Relaxed structures from a DFT study of an O vacancy in amorphous InGaZnO4

They can include metastable forms and reference structures, such as a clean host or a free molecule. Learned potentials proposed many of the starting structures, and made any amorphous part.

A periodic cell (Ga24In24O95Zn24, charge +2), relaxed in r2SCAN:
167
Lattice="12.9318 0 0 0 12.9318 0 0 0 12.9318" pbc="T T T"
In 7.82 3.566 0.012
O 11.137 1.596 0.091
O 10.53 7.847 0.057
O 4.396 8.745 0.22
Zn 2.656 9.665 0.197
Zn 11.113 6.051 0.289
In 6.374 7.182 0.334
O 7.963 1.441 0.364
O 0.142 6.178 0.364
O 1.765 11.635 0.454
O 2.428 1.394 0.593
O 7.81 5.619 0.613
O 5.065 1.03 0.826
Ga 1.536 2.991 0.782
Ga 3.288 5.438 0.754
O 0.97 9.106 0.893
Ga 0.158 10.791 1.028
In 5.577 10.241 1.064
O 4.962 5.841 1.296
In 11.076 3.31 1.409
Ga 0.572 7.482 1.586
Ga 8.637 11.522 1.613
Zn 2.712 12.766 1.746
Zn 10.44 8.596 1.818
O 6.777 8.678 1.845
O 0.091 2.768 1.928
O 8.983 3.373 1.872
O 2.432 4.191 1.929
O 6.812 11.827 1.873
O 10.842 5.34 2.145
O 4.079 11.314 2.293
O 2.007 6.619 2.373
In 8.731 5.46 2.468
O 9.504 10.155 2.485
O 9.607 12.857 2.479
In 8.44 1.567 2.741
O 12.206 8.037 2.825
O 12.584 11.025 2.767
In 5.315 0.167 2.911
Zn 5.37 5.398 3.065
O 9.374 7.417 3.119
O 6.475 1.855 3.217
Ga 1.492 4.949 3.344
O 3.15 0.792 3.352
Zn 10.905 11.714 3.434
In 7.95 8.916 3.529
O 2.367 9.075 3.675
Ga 0.015 2.346 3.761
O 11.142 2.702 3.775
O 7.171 5.072 3.815
Ga 2.937 7.369 3.808
Zn 0.366 9.532 3.809
Zn 3.295 2.655 3.886
Ga 3.628 10.432 3.88
In 11.156 6.508 3.977
O 4.698 6.977 4.054
O 4.586 3.97 4.235
O 1.51 3.295 4.285
O 12.847 5.359 4.325
O 5.24 9.709 4.362
O 0.3 0.712 4.557
In 6.479 3.198 4.82
Ga 2.058 0.244 4.912
O 2.373 5.867 4.857
O 8.566 2.286 4.974
O 9.54 5.158 4.973
O 2.608 11.44 5.016
O 5.507 12.542 4.969
Ga 10.091 3.34 5.107
O 8.137 10.211 5.148
O 7.26 7.634 5.259
Ga 5.428 8.181 5.404
O 10.728 11.982 5.359
Ga 7.704 5.822 5.568
Zn 6.346 10.96 5.601
Zn 4.235 5.533 5.694
O 0.299 9.429 5.716
O 3.109 1.473 5.849
Ga 0.91 5.279 5.932
O 11.277 7.091 6.03
Zn 12.174 0 6.176
Ga 9.329 11.177 6.2
O 6.222 4.887 6.293
Zn 1.593 10.666 6.521
In 4.875 0.623 6.643
O 4.33 7.363 6.635
Zn 8.168 1.349 6.667
O 6.321 2.175 6.703
Ga 12.736 8.012 6.699
O 0.588 3.701 6.802
O 10.587 3.486 6.875
O 6.007 9.499 6.939
O 8.021 12.335 6.895
O 1.023 12.551 6.918
O 3.392 4.553 7.225
In 10.397 5.576 7.177
In 7.965 8.589 7.193
In 2.346 2.704 7.311
O 8.487 6.327 7.282
O 0.829 6.511 7.282
O 9.654 9.853 7.464
In 5.31 3.798 7.936
O 2.486 9.968 8.03
O 11.688 0.867 8.051
In 4.24 8.854 8.081
O 4.146 1.996 8.33
In 12.193 3.096 8.274
O 5.214 12.446 8.374
O 12.412 8.407 8.46
Zn 2.768 5.834 8.644
O 8.563 1.352 8.696
Zn 11.006 9.697 8.856
In 7.244 12.439 8.889
In 0.725 12.896 8.933
O 1.22 2.222 9.048
O 11.361 5.045 9.02
O 7.348 7.928 9.058
Zn 7.776 6.048 9.226
Zn 12.73 6.486 9.177
Ga 10.291 1.029 9.301
O 2.957 7.578 9.344
O 6.665 4.349 9.454
O 12.746 10.984 9.498
In 1.246 9.263 9.576
Ga 4.442 0.731 9.699
O 3.957 4.492 9.784
Zn 7.433 2.486 10.009
O 5.056 9.359 10.001
O 7.687 10.794 9.974
O 2.926 12.418 10.042
O 11.163 2.565 10.104
O 1.203 5.31 10.132
Ga 6.868 9.17 10.316
O 6.315 0.856 10.442
O 9.25 6.049 10.486
In 2.277 3.459 10.599
O 10.258 9.346 10.614
Ga 10.168 4.442 10.703
Zn 4.06 10.905 10.746
O 10.184 12.721 10.661
Ga 5.397 4.749 10.901
O 0.166 7.802 10.883
O 0.168 0.462 11.028
O 3.61 1.718 11.117
O 8.759 3.262 11.112
Zn 11.906 11.779 11.101
In 3.925 7.868 11.204
O 2.566 9.675 11.183
Zn 9.208 10.846 11.178
O 5.542 6.489 11.392
Zn 9.199 7.726 11.45
Ga 12.184 2.074 11.616
Ga 1.022 6.364 11.681
In 2.102 0.206 11.846
Zn 11.774 8.89 11.841
O 7.483 8.548 11.937
O 0.725 3.075 12.021
O 5.869 3.41 12.1
O 5.277 11.399 12.211
O 10.991 4.368 12.355
O 2.678 6.622 12.404
Zn 9.59 0.639 12.5
In 6.549 0.06 12.563
O 3.227 3.871 12.569
Ga 4.364 2.372 12.739
O 11.832 10.698 12.658
O 8.602 11.809 12.723

A periodic cell (Ga24In24O95Zn24, charge +2), relaxed in HSE06:
167
Lattice="12.9318 0 0 0 12.9318 0 0 0 12.9318" pbc="T T T"
In 7.807 3.558 0.026
O 10.537 7.833 0.044
O 11.128 1.616 0.084
O 4.416 8.746 0.214
Zn 2.663 9.653 0.184
Zn 11.142 6.041 0.301
O 0.15 6.24 0.335
In 6.357 7.173 0.344
O 7.951 1.439 0.377
O 1.767 11.661 0.439
O 2.433 1.412 0.571
O 7.789 5.603 0.628
Ga 3.291 5.434 0.734
O 5.052 1.02 0.83
Ga 1.518 2.988 0.787
O 0.996 9.131 0.93
Ga 0.172 10.808 1.015
In 5.578 10.231 1.088
O 4.947 5.848 1.308
In 11.067 3.304 1.417
Ga 0.577 7.504 1.591
Ga 8.629 11.526 1.62
Zn 2.734 12.788 1.73
Zn 10.441 8.59 1.803
O 0.071 2.727 1.914
O 8.98 3.365 1.873
O 2.372 4.231 1.894
O 6.767 8.667 1.855
O 6.807 11.821 1.887
O 10.833 5.33 2.148
O 4.078 11.31 2.305
O 1.977 6.635 2.409
In 8.729 5.453 2.462
O 9.497 10.147 2.455
O 9.589 12.86 2.489
In 8.432 1.567 2.739
O 12.575 11.037 2.744
O 12.192 8.037 2.815
In 5.314 0.153 2.928
Zn 5.361 5.397 3.074
O 9.369 7.406 3.107
O 6.482 1.826 3.238
O 3.151 0.79 3.362
Ga 1.479 4.961 3.35
Zn 10.901 11.72 3.43
In 7.966 8.911 3.51
Ga 0.008 2.334 3.746
O 2.35 9.071 3.705
O 11.143 2.709 3.771
O 7.174 5.066 3.804
Ga 2.919 7.368 3.83
Zn 0.352 9.549 3.801
Zn 3.282 2.648 3.926
Ga 3.597 10.435 3.885
In 11.151 6.514 3.968
O 4.678 6.968 4.065
O 4.593 3.955 4.236
O 1.492 3.298 4.257
O 12.839 5.376 4.334
O 5.191 9.696 4.374
O 0.296 0.716 4.56
In 6.485 3.196 4.809
Ga 2.05 0.248 4.921
O 2.367 5.858 4.872
O 8.57 2.293 4.974
O 9.534 5.161 4.961
O 2.587 11.447 5.018
O 5.481 12.54 4.981
Ga 10.089 3.349 5.094
O 8.097 10.273 5.05
O 7.26 7.632 5.254
Ga 5.419 8.171 5.395
O 10.72 11.946 5.364
Ga 7.71 5.813 5.554
Zn 6.31 10.938 5.573
Zn 4.237 5.526 5.701
O 0.264 9.459 5.708
O 3.094 1.476 5.87
Ga 0.894 5.308 5.938
O 11.246 7.109 6.011
Ga 9.29 11.15 6.16
Zn 12.163 12.916 6.167
O 6.247 4.864 6.283
Zn 1.577 10.674 6.53
In 4.871 0.632 6.643
O 4.362 7.348 6.647
Zn 8.163 1.338 6.662
O 6.32 2.167 6.681
Ga 12.691 8.05 6.686
O 10.618 3.512 6.846
O 0.631 3.737 6.83
O 6 9.481 6.933
O 8.056 12.333 6.918
O 1.008 12.561 6.924
O 3.441 4.545 7.246
In 10.403 5.586 7.159
In 7.9 8.53 7.195
In 2.371 2.724 7.332
O 8.487 6.304 7.277
O 0.782 6.561 7.255
O 9.57 9.775 7.384
In 5.342 3.777 7.921
O 2.481 9.918 8.006
O 11.683 0.904 8.058
In 4.236 8.833 8.084
O 4.167 1.995 8.33
In 12.197 3.125 8.26
O 12.376 8.454 8.446
O 5.244 12.472 8.358
O 8.564 1.346 8.713
Zn 2.848 5.808 8.698
Zn 10.807 9.483 8.819
In 0.695 0.025 8.921
In 7.249 12.43 8.888
O 1.227 2.237 9.041
O 11.383 5.068 8.979
Zn 12.774 6.494 9.139
O 7.37 7.907 9.079
Zn 7.788 6.02 9.231
Ga 10.294 1.049 9.313
O 3.008 7.561 9.351
O 6.656 4.327 9.457
In 1.248 9.325 9.584
O 12.904 11.068 9.559
Ga 4.463 0.734 9.708
O 3.959 4.463 9.803
Zn 7.435 2.469 10.032
O 5.08 9.347 9.988
O 7.703 10.784 9.957
O 11.164 2.6 10.1
O 1.227 5.324 10.137
O 3.019 12.41 10.096
Ga 6.883 9.161 10.321
O 6.318 0.835 10.46
O 9.268 6.023 10.484
In 2.275 3.465 10.622
O 10.228 9.337 10.621
Ga 10.167 4.421 10.725
O 10.212 12.73 10.662
O 0.189 7.834 10.845
Zn 4.108 10.886 10.781
Ga 5.394 4.727 10.913
O 0.185 0.521 11.036
O 3.603 1.74 11.108
O 8.754 3.255 11.14
Zn 11.953 11.803 11.095
In 3.949 7.867 11.204
O 2.6 9.652 11.179
Zn 9.212 10.878 11.173
O 5.533 6.462 11.411
Zn 9.183 7.69 11.48
Ga 12.183 2.11 11.625
Ga 1.043 6.407 11.66
In 2.107 0.213 11.831
Zn 11.767 8.889 11.822
O 7.471 8.516 11.939
O 0.723 3.111 12.03
O 5.874 3.395 12.109
O 5.335 11.37 12.239
O 11.004 4.359 12.363
O 2.687 6.638 12.406
Zn 9.589 0.645 12.51
In 6.546 0.058 12.59
O 3.252 3.876 12.568
O 11.863 10.694 12.634
Ga 4.355 2.361 12.736
O 8.61 11.82 12.734

A periodic cell (Ga24In24O95Zn24, charge +2), relaxed in r2SCAN:
167
Lattice="12.9318 0 0 0 12.9318 0 0 0 12.9318" pbc="T T T"
In 7.82 3.546 0.034
O 11.129 1.623 0.073
O 10.481 7.851 0.099
O 4.579 8.642 0.142
Zn 2.705 9.036 0.225
Zn 11.092 6.061 0.31
In 6.369 7.195 0.319
O 7.984 1.415 0.408
O 0.101 6.285 0.472
O 1.616 11.957 0.474
O 2.609 1.595 0.607
O 7.78 5.602 0.63
Ga 3.323 5.498 0.651
O 5.078 0.988 0.828
Ga 1.415 2.954 0.828
O 1.062 9.189 1.074
In 5.58 10.217 1.111
Ga 0.235 10.881 1.06
O 4.941 5.905 1.322
In 11.039 3.306 1.425
Ga 8.651 11.508 1.636
O 2.28 4.327 1.69
Ga 0.526 7.56 1.71
Zn 2.771 12.817 1.709
O 0.017 2.642 1.934
O 8.966 3.37 1.902
Zn 10.404 8.598 1.859
O 6.785 8.659 1.891
O 6.835 11.791 1.94
O 10.817 5.338 2.159
O 4.083 11.288 2.322
O 2.007 6.711 2.428
In 8.714 5.471 2.472
O 9.495 10.153 2.545
O 9.637 12.85 2.483
In 8.441 1.537 2.739
O 12.608 11.053 2.807
In 5.337 0.133 2.921
O 12.152 8.088 2.915
Zn 5.42 5.423 3.04
O 6.486 1.822 3.234
O 9.352 7.409 3.171
Ga 1.506 4.999 3.255
O 3.158 0.763 3.357
Zn 10.915 11.705 3.456
In 7.925 8.912 3.582
Ga 0.004 2.363 3.792
O 11.141 2.737 3.815
O 7.176 5.073 3.834
O 2.37 9.085 3.812
Zn 3.321 2.604 3.939
Ga 2.937 7.381 3.892
Zn 0.368 9.588 3.871
Ga 3.634 10.448 3.933
In 11.132 6.496 4.011
O 1.544 3.322 4.133
O 4.626 3.93 4.129
O 4.699 6.937 4.153
O 12.854 5.361 4.252
O 5.223 9.678 4.428
O 0.3 0.744 4.6
In 6.504 3.177 4.821
O 2.385 5.82 4.831
Ga 2.055 0.248 4.907
O 8.565 2.27 4.994
O 9.53 5.162 5.017
O 5.487 12.514 4.989
Ga 10.071 3.341 5.143
O 2.609 11.456 5.073
O 8.141 10.173 5.222
O 7.224 7.624 5.322
O 10.727 11.971 5.386
Zn 4.289 5.396 5.545
Ga 5.394 8.16 5.499
Ga 7.699 5.818 5.6
Zn 6.359 10.955 5.629
O 3.097 1.507 5.826
O 0.278 9.441 5.779
Ga 0.887 5.237 5.858
O 11.358 7.007 6.072
Zn 12.155 0.019 6.192
Ga 9.345 11.157 6.248
O 6.207 4.875 6.288
In 4.857 0.627 6.649
Zn 1.555 10.696 6.561
Zn 8.157 1.344 6.699
O 6.309 2.17 6.704
O 0.567 3.65 6.705
O 4.2 7.421 6.737
Ga 12.782 7.982 6.731
O 10.55 3.473 6.912
O 8.028 12.321 6.918
O 6.002 9.492 6.978
O 1.002 12.58 6.951
O 3.431 4.529 7.093
In 10.37 5.57 7.236
O 0.96 6.487 7.222
In 7.979 8.572 7.243
In 2.345 2.72 7.327
O 8.467 6.32 7.319
O 9.69 9.817 7.496
In 5.297 3.803 7.971
Zn 2.929 6.222 7.991
O 11.662 0.869 8.07
In 4.228 9.052 8.107
O 2.442 10.078 8.108
O 4.124 1.965 8.319
In 12.192 3.1 8.252
O 5.192 12.427 8.365
O 12.467 8.329 8.502
O 8.536 1.352 8.727
Zn 11.054 9.659 8.891
In 7.217 12.442 8.903
In 0.661 12.893 8.949
O 1.194 2.295 9.048
O 11.411 5.05 9.003
O 7.339 7.912 9.1
Zn 12.814 6.45 9.213
Ga 10.265 1.042 9.323
Zn 7.709 6.013 9.304
O 2.915 7.617 9.279
O 6.654 4.31 9.496
O 12.715 10.963 9.538
Ga 4.413 0.707 9.713
O 3.971 4.52 9.654
In 1.253 9.281 9.663
O 5.058 9.39 10.031
O 7.701 10.788 9.96
Zn 7.395 2.496 10.071
O 11.147 2.597 10.094
O 2.952 12.404 10.153
Ga 6.872 9.184 10.34
O 1.05 5.341 10.354
O 6.29 0.818 10.457
In 2.281 3.61 10.542
O 9.268 6.023 10.48
O 10.249 9.342 10.633
Ga 10.18 4.419 10.723
O 10.185 12.723 10.68
O 0.126 0.49 10.992
Ga 5.249 4.638 10.983
O 0.153 7.921 10.99
Zn 4.017 10.886 10.951
O 3.586 1.793 11.084
In 3.998 7.772 11.057
O 8.787 3.229 11.154
Zn 9.207 10.857 11.174
Zn 11.909 11.786 11.162
O 2.599 9.584 11.28
O 5.541 6.395 11.391
Zn 9.206 7.709 11.435
Ga 12.167 2.12 11.6
In 2.059 0.386 11.845
Ga 0.957 6.47 11.789
O 7.498 8.524 11.938
Zn 11.721 8.935 11.917
O 0.805 2.982 12.013
O 5.939 3.271 12.067
O 3.528 4.101 12.338
O 5.36 11.346 12.264
O 11.057 4.373 12.359
Zn 9.599 0.625 12.515
O 2.637 6.833 12.478
In 6.566 0.056 12.573
Ga 4.344 2.367 12.748
O 11.861 10.716 12.728
O 8.614 11.79 12.745

A periodic cell (Ga24In24O95Zn24, charge +2), relaxed in HSE06:
167
Lattice="12.9318 0 0 0 12.9318 0 0 0 12.9318" pbc="T T T"
O 11.091 1.627 0.067
O 10.497 7.826 0.07
In 7.677 3.479 0.182
O 4.616 8.616 0.155
Zn 2.736 9.02 0.208
In 6.361 7.168 0.325
Zn 11.135 6.05 0.363
O 0.118 6.348 0.437
O 7.885 1.367 0.52
O 2.535 1.651 0.53
O 1.686 11.978 0.452
Ga 3.312 5.507 0.632
O 7.725 5.538 0.693
O 4.923 0.892 0.794
Ga 1.35 2.999 0.787
O 1.121 9.221 1.1
Ga 0.304 10.916 1.055
In 5.607 10.162 1.177
O 4.924 5.887 1.323
In 10.989 3.269 1.47
Zn 2.999 12.872 1.55
O 2.231 4.357 1.641
Ga 8.653 11.522 1.638
Ga 0.562 7.591 1.696
Zn 10.41 8.592 1.826
O 12.913 2.65 1.913
O 6.798 8.613 1.933
O 8.933 3.335 1.967
O 6.845 11.761 1.99
O 10.804 5.314 2.187
O 2.016 6.721 2.429
O 4.126 11.253 2.357
In 8.72 5.463 2.5
O 9.506 10.15 2.514
O 9.628 12.851 2.501
In 8.429 1.507 2.818
O 12.626 11.066 2.784
O 12.165 8.093 2.88
In 5.376 0.068 3.001
Zn 5.431 5.439 3.042
Ga 1.51 5.004 3.236
O 9.369 7.405 3.154
O 3.237 0.774 3.296
O 6.465 1.792 3.254
Zn 10.908 11.665 3.421
In 7.971 8.907 3.589
Ga 0.011 2.362 3.763
O 11.146 2.713 3.832
O 7.183 5.069 3.85
O 2.374 9.065 3.84
Zn 3.341 2.616 3.903
Ga 2.95 7.367 3.895
Zn 0.379 9.607 3.858
In 11.161 6.515 3.98
Ga 3.617 10.43 3.953
O 1.558 3.308 4.063
O 4.65 3.93 4.117
O 12.872 5.371 4.235
O 4.71 6.934 4.166
O 0.351 0.738 4.54
O 5.192 9.672 4.487
Ga 2.116 0.268 4.774
In 6.499 3.178 4.825
O 2.406 5.794 4.806
O 8.549 2.27 4.998
O 9.541 5.169 4.997
O 5.502 12.499 5.047
Ga 10.061 3.341 5.135
O 2.599 11.481 5.059
O 8.138 10.21 5.183
O 7.25 7.627 5.333
O 10.717 11.944 5.356
Zn 4.299 5.373 5.542
Ga 5.417 8.143 5.511
Ga 7.699 5.813 5.606
Zn 6.352 10.917 5.658
O 3.088 1.494 5.805
Ga 0.902 5.255 5.84
O 0.277 9.51 5.764
O 11.375 7.071 6.007
Zn 12.186 12.896 6.061
Ga 9.342 11.146 6.247
O 6.213 4.866 6.301
O 0.58 3.656 6.649
Zn 1.562 10.749 6.583
In 4.84 0.641 6.659
Zn 8.133 1.354 6.728
O 6.288 2.178 6.694
O 4.23 7.419 6.747
Ga 12.793 8.036 6.691
O 10.502 3.479 6.897
O 6.04 9.454 7.016
O 8.093 12.335 6.974
O 0.912 12.585 6.995
O 3.432 4.51 7.087
In 10.401 5.604 7.147
O 1.011 6.559 7.138
In 2.326 2.707 7.303
O 8.486 6.302 7.309
In 7.995 8.538 7.273
O 9.687 9.789 7.475
Zn 2.95 6.247 7.947
In 5.278 3.79 7.981
O 11.562 0.973 8.101
In 4.24 9.041 8.119
O 2.473 10.079 8.098
In 12.165 3.185 8.212
O 4.099 1.945 8.308
O 5.229 12.451 8.35
O 12.526 8.396 8.466
O 11.595 5.163 8.743
O 8.461 1.382 8.781
In 0.414 0.054 8.912
Zn 11.058 9.642 8.892
In 7.218 12.428 8.926
O 1.134 2.342 9.008
Zn 12.925 6.498 9.115
O 7.451 7.875 9.145
Zn 7.74 5.949 9.281
O 2.952 7.616 9.266
Ga 10.193 1.131 9.36
O 6.635 4.27 9.517
O 3.964 4.491 9.642
O 12.697 11.015 9.567
Ga 4.415 0.694 9.722
In 1.278 9.357 9.666
O 5.109 9.334 10.029
O 7.7 10.77 9.968
Zn 7.307 2.471 10.145
O 11.063 2.726 10.122
O 1.09 5.406 10.336
O 3.12 12.35 10.279
Ga 6.913 9.143 10.36
O 6.246 0.772 10.512
In 2.239 3.637 10.515
O 9.299 5.893 10.479
O 10.243 9.345 10.634
O 10.167 12.783 10.69
Ga 10.016 4.279 10.937
O 0.104 0.558 10.983
O 3.508 1.832 11.028
Ga 5.192 4.614 11.007
In 4.013 7.751 11.045
O 0.192 8.005 10.975
Zn 4.117 10.83 11.015
Zn 9.199 10.869 11.181
Zn 11.882 11.838 11.196
O 8.683 3.078 11.341
O 2.652 9.558 11.267
O 5.522 6.359 11.41
Zn 9.238 7.652 11.403
Ga 12.123 2.178 11.611
In 2.042 0.367 11.789
Ga 0.97 6.539 11.753
O 7.527 8.44 11.941
Zn 11.725 8.96 11.913
O 0.733 3.083 11.985
O 5.871 3.227 12.096
O 3.51 4.128 12.304
O 5.468 11.242 12.325
Zn 9.522 0.682 12.525
O 11.008 4.337 12.468
O 2.644 6.859 12.476
In 6.516 0.023 12.621
Ga 4.253 2.346 12.707
O 11.923 10.734 12.73
O 8.62 11.807 12.756

A periodic cell (Ga24In24O95Zn24, charge +2), relaxed in r2SCAN:
167
Lattice="12.9318 0 0 0 12.9318 0 0 0 12.9318" pbc="T T T"
In 7.818 3.558 0.033
O 11.126 1.633 0.072
O 10.477 7.862 0.099
O 4.575 8.652 0.143
Zn 2.7 9.044 0.226
Zn 11.087 6.071 0.31
In 6.365 7.207 0.318
O 7.981 1.426 0.408
O 0.096 6.296 0.472
O 1.609 11.969 0.475
O 2.607 1.607 0.609
O 7.779 5.614 0.626
Ga 3.32 5.508 0.651
O 5.076 0.998 0.827
Ga 1.411 2.965 0.828
O 1.057 9.198 1.072
In 5.576 10.229 1.11
Ga 0.23 10.891 1.059
O 4.938 5.915 1.321
In 11.034 3.316 1.424
Ga 8.648 11.519 1.634
O 2.275 4.339 1.688
Ga 0.522 7.569 1.71
Zn 2.761 12.827 1.713
O 0.013 2.652 1.933
O 8.96 3.381 1.902
Zn 10.401 8.609 1.86
O 6.781 8.672 1.89
O 6.832 11.804 1.937
O 10.813 5.348 2.159
O 4.079 11.299 2.321
O 2.002 6.722 2.429
In 8.71 5.482 2.471
O 9.492 10.165 2.545
O 9.633 12.861 2.482
In 8.435 1.548 2.736
O 12.603 11.062 2.805
In 5.331 0.145 2.919
O 12.148 8.097 2.914
Zn 5.415 5.433 3.039
O 6.48 1.834 3.232
O 9.348 7.42 3.171
Ga 1.503 5.009 3.255
O 3.154 0.771 3.359
Zn 10.909 11.713 3.455
In 7.922 8.924 3.582
Ga 0 2.373 3.791
O 11.137 2.748 3.813
O 7.173 5.084 3.832
O 2.368 9.096 3.808
Zn 3.318 2.612 3.941
Ga 2.933 7.392 3.892
Zn 0.365 9.598 3.87
Ga 3.631 10.459 3.932
In 11.128 6.506 4.011
O 1.541 3.331 4.131
O 4.622 3.94 4.129
O 4.695 6.948 4.152
O 12.851 5.371 4.252
O 5.22 9.688 4.426
O 0.296 0.755 4.601
In 6.501 3.188 4.82
O 2.382 5.83 4.832
Ga 2.05 0.257 4.912
O 8.56 2.281 4.993
O 9.527 5.173 5.017
O 5.485 12.527 4.988
Ga 10.068 3.351 5.141
O 2.606 11.466 5.073
O 8.137 10.185 5.221
O 7.221 7.635 5.321
O 10.725 11.979 5.385
Zn 4.286 5.408 5.545
Ga 5.391 8.171 5.498
Ga 7.696 5.83 5.599
Zn 6.355 10.966 5.627
O 3.094 1.519 5.826
O 0.277 9.449 5.778
Ga 0.884 5.247 5.858
O 11.356 7.017 6.071
Zn 12.152 0.03 6.192
Ga 9.342 11.168 6.248
O 6.203 4.887 6.287
In 4.855 0.639 6.649
Zn 1.553 10.706 6.561
Zn 8.155 1.357 6.7
O 6.307 2.182 6.704
O 0.564 3.66 6.704
O 4.195 7.432 6.735
Ga 12.779 7.992 6.73
O 10.546 3.482 6.911
O 8.027 12.334 6.92
O 1.002 12.591 6.949
O 5.999 9.502 6.976
O 3.429 4.539 7.092
In 10.367 5.579 7.234
O 0.957 6.496 7.223
In 7.975 8.583 7.242
In 2.343 2.731 7.327
O 8.464 6.331 7.319
O 9.687 9.827 7.495
In 5.295 3.814 7.971
Zn 2.926 6.233 7.99
O 11.66 0.879 8.068
In 4.225 9.063 8.106
O 2.44 10.091 8.11
O 4.122 1.975 8.319
In 12.19 3.111 8.251
O 5.19 12.437 8.365
O 12.464 8.339 8.501
O 8.534 1.364 8.728
Zn 11.053 9.67 8.89
In 7.215 12.454 8.904
In 0.661 12.904 8.948
O 1.192 2.305 9.047
O 11.409 5.06 9.001
O 7.332 7.922 9.098
Zn 12.813 6.46 9.212
Ga 10.263 1.052 9.322
Zn 7.707 6.024 9.303
O 2.912 7.627 9.277
O 6.651 4.32 9.495
O 12.714 10.973 9.535
Ga 4.41 0.718 9.714
O 3.968 4.53 9.653
In 1.251 9.291 9.663
O 5.054 9.402 10.031
O 7.699 10.798 9.957
Zn 7.392 2.508 10.072
O 11.145 2.607 10.093
O 2.947 12.416 10.153
Ga 6.869 9.195 10.338
O 1.048 5.351 10.354
O 6.287 0.828 10.457
In 2.278 3.619 10.542
O 9.266 6.034 10.48
O 10.247 9.352 10.632
Ga 10.178 4.43 10.722
O 10.182 12.733 10.678
Zn 4.013 10.897 10.95
O 0.124 0.5 10.991
Ga 5.245 4.648 10.983
O 0.151 7.93 10.989
O 3.584 1.803 11.084
In 3.994 7.783 11.056
O 8.785 3.241 11.154
Zn 9.205 10.867 11.172
Zn 11.907 11.795 11.16
O 2.595 9.594 11.28
O 5.537 6.405 11.391
Zn 9.202 7.72 11.435
Ga 12.164 2.129 11.599
In 2.056 0.399 11.846
Ga 0.954 6.479 11.789
O 7.494 8.535 11.936
Zn 11.718 8.944 11.916
O 0.803 2.989 12.012
O 5.937 3.281 12.066
O 3.527 4.112 12.338
O 5.358 11.356 12.262
O 11.055 4.384 12.358
Zn 9.596 0.635 12.514
O 2.634 6.844 12.479
In 6.563 0.066 12.573
Ga 4.341 2.377 12.749
O 11.857 10.726 12.726
O 8.612 11.801 12.744
